Relaxed point defects in TiVC2 (R-3m)

Each is one defect in a periodic cell, named by the atoms that it adds and removes. Nearby atoms may have rearranged, and its site needn't be the most stable one. Unless it was free, the lattice is the bulk crystal's, which may come from another functional.

Cu in place of one Ti atom (C50CuTi24V25), relaxed in r2SCAN:
100
Lattice="-7.4715 -4.3137 4.8949 0 8.6273 4.8949 -7.4715 4.3137 -4.8949" pbc="T T T"
V -8.952 3.459 -2.459
V -5.991 3.459 -2.459
V -7.471 6.023 -2.459
C -11.967 1.718 -1.266
C -8.968 1.719 -1.265
C -5.974 1.719 -1.265
C -2.976 1.718 -1.266
C -10.467 4.315 -1.265
C -7.471 4.314 -1.276
C -4.476 4.315 -1.265
C -8.97 6.907 -1.265
C -5.973 6.907 -1.265
C -7.471 9.504 -1.266
Ti -11.985 0 0
Ti -8.974 0 0
Ti -5.969 0 0
Ti -2.958 0 0
Cu 0 0 0
Ti -10.466 2.585 -0.004
Ti -7.471 2.587 -0.006
Ti -4.477 2.585 -0.004
Ti -1.479 2.562 0
Ti -8.967 5.177 -0.006
Ti -5.976 5.177 -0.006
Ti -2.984 5.169 0
Ti -7.471 7.771 -0.004
Ti -4.487 7.772 0
Ti -5.993 10.379 0
C -13.442 0.866 1.304
C -10.464 0.864 1.27
C -7.471 0.864 1.268
C -4.479 0.864 1.27
C -1.501 0.866 1.304
C -11.956 3.447 1.27
C -2.987 3.447 1.27
C -8.964 3.452 1.265
C -5.979 3.452 1.265
C -10.459 6.038 1.268
C -7.471 6.037 1.265
C -4.484 6.038 1.268
C -8.963 8.63 1.27
C -5.98 8.63 1.27
C -7.471 11.208 1.304
V -10.458 -0.858 2.447
V -4.485 -0.858 2.447
V -7.471 -0.827 2.427
V -8.96 1.735 2.447
V -5.983 1.735 2.447
V -13.444 4.314 2.447
V -10.449 4.314 2.447
V -7.471 4.314 2.447
V -4.494 4.314 2.447
V -1.499 4.314 2.447
V -11.924 6.884 2.427
V -8.96 6.892 2.447
V -5.983 6.892 2.447
V -3.019 6.884 2.427
V -10.458 9.486 2.447
V -4.485 9.486 2.447
V -11.924 1.743 2.468
V -3.019 1.743 2.468
V -7.471 9.455 2.468
C -7.471 -2.581 3.591
C -8.963 -0.003 3.625
C -5.98 -0.003 3.625
C -10.459 2.589 3.627
C -7.471 2.59 3.63
C -4.484 2.589 3.627
C -11.956 5.181 3.625
C -8.964 5.175 3.63
C -5.979 5.175 3.63
C -2.987 5.181 3.625
C -13.442 7.761 3.591
C -10.464 7.764 3.625
C -7.471 7.763 3.627
C -4.479 7.764 3.625
C -1.501 7.761 3.591
Ti -5.993 -1.752 4.895
Ti -7.471 0.856 4.899
Ti -4.487 0.855 4.895
Ti -8.967 3.451 4.901
Ti -5.976 3.451 4.901
Ti -2.984 3.458 4.895
Ti -10.466 6.043 4.899
Ti -7.471 6.04 4.901
Ti -4.477 6.043 4.899
Ti -1.479 6.066 4.895
C -7.471 -0.877 6.161
C -8.97 1.72 6.16
C -5.973 1.72 6.16
C -10.467 4.313 6.16
C -7.471 4.314 6.171
C -4.476 4.313 6.16
C -11.967 6.909 6.161
C -8.968 6.908 6.16
C -5.974 6.908 6.16
C -2.976 6.909 6.161
V -7.471 2.604 7.354
V -8.952 5.168 7.354
V -5.991 5.168 7.354

Cu in place of one V atom (C50CuTi25V24), relaxed in r2SCAN:
100
Lattice="-7.4715 -4.3137 4.8949 0 8.6273 4.8949 -7.4715 4.3137 -4.8949" pbc="T T T"
V -8.963 3.453 -2.437
V -5.975 3.453 -2.436
V -7.469 6.04 -2.436
C -11.955 1.725 -1.269
C -8.964 1.726 -1.267
C -5.974 1.727 -1.266
C -2.983 1.725 -1.269
C -10.458 4.315 -1.267
C -4.48 4.315 -1.267
C -8.963 6.904 -1.266
C -5.975 6.904 -1.267
C -7.469 9.495 -1.269
C -7.469 4.315 -1.248
Ti -14.94 0.001 0.001
Ti -11.963 0.001 0.001
Ti -8.967 0.001 0.001
Ti -5.971 0.001 0.001
Ti -2.975 0.001 0.001
Ti -13.452 2.58 0.001
Ti -10.484 2.574 -0.015
Ti -7.469 2.592 0.016
Ti -4.454 2.574 -0.014
Ti -11.954 5.174 0.001
Ti -8.961 5.177 0.016
Ti -5.977 5.177 0.016
Ti -10.456 7.769 0.001
Ti -7.469 7.797 -0.014
Ti -8.958 10.364 0.001
C -13.45 0.862 1.275
C -10.467 0.861 1.267
C -7.469 0.867 1.27
C -4.471 0.86 1.267
C -1.488 0.862 1.275
C -11.96 3.446 1.267
C -9.013 3.424 1.262
C -5.926 3.424 1.262
C -2.978 3.446 1.267
C -10.455 6.039 1.27
C -4.483 6.039 1.27
C -7.469 6.097 1.262
C -8.962 8.639 1.267
C -5.976 8.639 1.267
C -7.469 11.222 1.275
V -10.451 -0.85 2.448
V -4.487 -0.849 2.448
V -11.951 1.728 2.445
V -8.956 1.741 2.448
V -5.983 1.741 2.449
V -2.987 1.727 2.446
V -13.433 4.315 2.448
V -10.442 4.315 2.448
Cu -7.47 4.314 2.448
V -4.496 4.315 2.448
V -1.506 4.315 2.448
V -8.956 6.889 2.449
V -5.983 6.89 2.448
V -10.451 9.48 2.448
V -7.469 9.49 2.446
V -4.487 9.479 2.448
V -7.469 -0.86 2.451
V -11.951 6.902 2.451
V -2.987 6.903 2.451
C -7.469 -2.592 3.622
C -8.962 -0.009 3.63
C -5.976 -0.008 3.63
C -7.469 2.533 3.635
C -10.455 2.591 3.626
C -4.483 2.591 3.627
C -11.96 5.184 3.63
C -9.012 5.206 3.635
C -5.926 5.206 3.635
C -2.978 5.184 3.63
C -13.45 7.768 3.622
C -10.467 7.77 3.63
C -7.469 7.763 3.627
C -4.471 7.77 3.63
C -1.487 7.769 3.622
Ti -8.958 -1.734 4.896
Ti -7.469 0.834 4.911
Ti -10.456 0.861 4.896
Ti -11.954 3.456 4.896
Ti -8.961 3.454 4.881
Ti -5.977 3.454 4.881
Ti -7.469 6.038 4.881
Ti -13.452 6.051 4.896
Ti -10.484 6.056 4.911
Ti -4.454 6.056 4.911
C -7.469 4.315 6.145
C -7.469 -0.864 6.166
C -8.963 1.726 6.163
C -5.975 1.726 6.163
C -10.458 4.315 6.163
C -4.48 4.316 6.163
C -11.954 6.905 6.166
C -8.964 6.904 6.163
C -5.974 6.904 6.163
C -2.983 6.905 6.166
V -7.469 2.59 7.333
V -8.963 5.178 7.333
V -5.975 5.178 7.333

Cu in place of one C atom (C49CuTi25V25), relaxed in r2SCAN:
100
Lattice="-7.4715 -4.3137 4.8949 0 8.6273 4.8949 -7.4715 4.3137 -4.8949" pbc="T T T"
Ti -7.471 4.314 -4.832
V -9.18 3.327 -2.554
V -5.763 3.327 -2.554
V -7.471 6.287 -2.554
Cu -7.471 4.314 -1.406
C -11.969 1.717 -1.265
C -8.972 1.734 -1.267
C -5.971 1.734 -1.267
C -2.974 1.717 -1.265
C -10.456 4.304 -1.267
C -4.487 4.304 -1.267
C -8.956 6.903 -1.267
C -5.987 6.903 -1.267
C -7.471 9.507 -1.265
Ti -10.454 2.592 -0.003
Ti -4.489 2.592 -0.003
Ti -7.471 7.757 -0.003
Ti -7.471 2.475 0.134
Ti -9.064 5.233 0.134
Ti -5.879 5.233 0.134
C -7.471 0.843 1.28
C -13.447 0.864 1.281
C -10.458 0.862 1.271
C -4.485 0.862 1.271
C -1.496 0.864 1.281
C -8.973 3.447 1.28
C -5.97 3.447 1.28
C -11.954 3.454 1.271
C -2.989 3.454 1.271
C -10.477 6.049 1.28
C -7.471 6.048 1.28
C -4.466 6.049 1.28
C -8.968 8.626 1.271
C -5.975 8.626 1.271
C -7.471 11.213 1.281
V -7.471 -0.837 2.439
V -11.932 6.889 2.439
V -3.011 6.889 2.439
V -10.408 -0.855 2.453
V -4.535 -0.855 2.453
V -12.01 1.693 2.452
V -9.002 1.736 2.464
V -5.941 1.736 2.464
V -2.933 1.693 2.452
V -10.469 4.277 2.464
V -7.471 4.314 2.457
V -4.474 4.277 2.464
V -13.416 4.355 2.453
V -1.527 4.355 2.453
V -8.939 6.928 2.464
V -6.004 6.928 2.464
V -10.48 9.441 2.453
V -4.463 9.441 2.453
V -7.471 9.554 2.452
C -7.471 -2.597 3.62
C -8.965 0.002 3.627
C -5.978 0.002 3.627
C -10.456 2.59 3.63
C -7.471 2.599 3.633
C -4.487 2.59 3.63
C -11.952 5.176 3.627
C -8.956 5.171 3.633
C -5.987 5.171 3.633
C -2.991 5.176 3.627
C -13.457 7.769 3.62
C -10.459 7.763 3.627
C -7.471 7.76 3.63
C -4.484 7.763 3.627
C -1.486 7.769 3.62
Ti -8.978 -1.723 4.866
Ti -5.965 -1.723 4.866
Ti -10.444 0.863 4.883
Ti -7.471 0.876 4.882
Ti -4.499 0.863 4.883
Ti -11.946 3.465 4.883
Ti -8.965 3.452 4.915
Ti -5.978 3.452 4.915
Ti -2.997 3.465 4.883
Ti -13.453 6.027 4.866
Ti -10.449 6.033 4.882
Ti -7.471 6.038 4.915
Ti -4.494 6.033 4.882
Ti -1.49 6.027 4.866
Ti -11.946 8.637 4.866
Ti -8.974 8.614 4.883
Ti -5.969 8.614 4.883
Ti -2.997 8.637 4.866
C -7.471 -0.82 6.134
C -11.918 6.881 6.134
C -3.025 6.881 6.134
C -8.968 1.73 6.163
C -5.975 1.73 6.163
C -10.458 4.309 6.163
C -7.471 4.314 6.169
C -4.485 4.309 6.163
C -8.961 6.902 6.163
C -5.982 6.902 6.163
V -7.471 2.597 7.349
V -8.958 5.172 7.349
V -5.985 5.172 7.349
